Relaxed surfaces of LuSbTe3 (R-3m)

Miller indices refer to the conventional cell with roughly a = 4.3 Å, c = 62.8 Å. A slab's termination, or an adsorbate's site, needn't be the most stable one. Unless it was free, the lattice is the bulk crystal's, which may come from another functional.

A (0001) slab (2 Lu, 2 Sb and 6 Te atoms), relaxed in r2SCAN+rVV10 with the first 4 atoms held:
10
Lattice="4.2652 0 0 -2.1326 3.6938 0 0 0 32.9306" pbc="T T F"
Lu 0 0 13.11
Te 0 2.463 14.67
Te 2.133 1.231 17.939
Sb 0 0 19.636
Te 0 0 7.619
Lu 0 2.463 9.171
Te 2.133 1.231 11.144
Te 0 2.463 21.62
Sb 2.133 1.231 23.606
Te 0 0 25.305

A (1 0 -1 10) slab (8 Lu, 8 Sb and 24 Te atoms), relaxed in r2SCAN+rVV10 with the first 20 atoms held:
40
Lattice="4.2652 0 0 0 24.3084 0 0 0 25.4702" pbc="T T F"
Te 2.133 7.867 10.805
Te 0 19.883 10.886
Te 0 0 11.143
Lu 0 9.836 11.076
Te 2.133 12.154 11.143
Sb 2.133 21.97 11.088
Sb 2.133 2.338 11.197
Lu 0 14.472 11.209
Te 0 4.425 11.399
Te 2.133 16.441 11.48
Te 0 9.738 13.99
Te 2.133 21.754 14.071
Te 2.133 1.871 14.328
Lu 2.133 11.707 14.261
Te 0 14.025 14.328
Sb 0 23.841 14.273
Sb 0 4.209 14.382
Lu 2.133 16.343 14.394
Te 2.133 6.296 14.584
Te 0 18.312 14.665
Te 0 6.22 7.093
Te 2.133 17.922 7.741
Lu 2.133 7.886 7.879
Te 0 10.323 7.919
Sb 0 19.818 8.01
Te 2.133 22.39 7.99
Te 0 14.462 8.24
Sb 0 0.218 8.274
Lu 2.133 12.442 8.256
Te 2.133 2.483 8.389
Te 0 23.696 17.081
Sb 2.133 1.653 17.196
Te 2.133 11.717 17.23
Lu 0 13.737 17.215
Te 0 3.789 17.48
Sb 2.133 6.361 17.46
Te 2.133 15.856 17.551
Lu 0 18.294 17.591
Te 0 8.257 17.729
Te 2.133 19.959 18.377

A (10-17) slab (16 Lu, 16 Sb and 48 Te atoms), relaxed in r2SCAN+rVV10:
80
Lattice="8.5305 0 0 -2.1326 22.6623 0 0 0 28.9049" pbc="T T F"
Te 8.497 0.038 7.504
Te 6.424 8.08 7.956
Sb 1.786 2.067 8.133
Sb 6.287 2.492 8.242
Te 2.137 7.92 8.16
Te -0.043 4.274 8.441
Te 4.337 4.624 8.723
Lu 0.021 9.545 9.082
Lu 4.272 9.531 9.072
Te 2.139 11.932 9.367
Te 6.401 11.937 9.394
Te 4.272 19.675 9.888
Lu -0.001 13.982 10.032
Lu 4.271 13.984 10.034
Te -0.037 19.646 9.955
Te 2.134 16.003 10.088
Te 6.401 16.006 10.087
Sb 6.383 21.615 10.25
Sb 2.107 21.404 10.505
Te 2.106 1.492 10.91
Te 6.352 1.52 10.889
Sb 4.223 3.85 11.408
Sb -0.02 3.633 11.583
Te 2.081 5.816 11.995
Te -0.003 9.157 11.986
Te 4.273 9.157 11.973
Te 6.407 5.82 12.063
Lu 2.138 11.062 12.399
Lu 6.397 11.07 12.403
Te 0.006 13.396 12.888
Te 4.262 13.399 12.89
Lu 2.134 15.764 13.022
Lu 6.399 15.757 13.021
Te 2.125 21.067 13.392
Te 6.403 21.103 13.444
Te -0.004 17.632 13.582
Te 4.271 17.634 13.574
Sb 6.455 0.375 14.043
Sb 2.049 0.398 14.053
Te -0.004 2.783 14.387
Te 4.269 2.837 14.518
Sb 2.216 5.222 14.852
Sb 6.341 5.244 14.862
Te 2.137 10.65 15.323
Te 6.392 10.648 15.331
Te 0.008 7.215 15.513
Te 4.26 7.178 15.461
Lu -0.001 12.518 15.883
Lu 4.265 12.524 15.884
Te 2.126 14.885 16.017
Te 6.401 14.883 16.015
Lu -0.006 17.22 16.506
Lu 4.266 17.211 16.502
Te 4.256 22.462 16.842
Te 2.135 19.124 16.919
Te 6.39 19.124 16.932
Te 0.052 22.466 16.91
Sb 4.285 1.987 17.322
Sb 0.042 1.769 17.497
Te 2.159 4.127 17.995
Te 6.444 4.099 18.016
Sb 0.025 6.877 18.4
Sb 4.28 6.667 18.655
Te -0.002 12.278 18.817
Te 4.262 12.276 18.818
Lu 2.133 14.299 18.873
Lu 6.392 14.297 18.871
Te 2.169 8.636 18.95
Te 6.391 8.607 19.017
Te -0.006 16.35 19.538
Te 4.262 16.344 19.511
Lu 2.112 18.737 19.823
Lu 6.391 18.751 19.833
Te -0.072 0.995 20.182
Te 4.308 1.345 20.464
Sb 6.509 3.127 20.663
Te -0.004 20.362 20.745
Sb 2.479 3.552 20.772
Te 4.239 20.202 20.949
Te 4.299 5.582 21.401

A (10-14) slab (6 Lu, 6 Sb and 18 Te atoms), relaxed in r2SCAN+rVV10:
30
Lattice="4.2652 0 0 0 21.5303 0 0 0 25.6135" pbc="T T F"
Te 0 17.468 7.425
Te 0 6.605 7.705
Sb 2.133 19.214 8.212
Lu 2.133 8.079 8.807
Te 0 0.209 9.145
Te 0 10.452 9.315
Lu 2.133 12.5 10.044
Sb 2.133 2.217 10.132
Te 0 14.465 10.418
Te 2.133 18.314 10.922
Te 0 4.094 11.106
Te 2.133 7.444 11.678
Sb 0 20.244 11.757
Lu 0 9.302 12.247
Te 2.133 0.845 12.807
Te 2.133 11.61 12.807
Lu 0 13.918 13.366
Sb 0 2.976 13.857
Te 2.133 15.777 13.936
Te 0 19.126 14.508
Te 2.133 4.906 14.692
Te 0 8.755 15.196
Sb 2.133 21.004 15.482
Lu 2.133 10.72 15.569
Te 0 12.768 16.298
Te 0 1.481 16.469
Lu 2.133 15.141 16.806
Sb 2.133 4.007 17.401
Te 0 16.616 17.909
Te 0 5.753 18.188
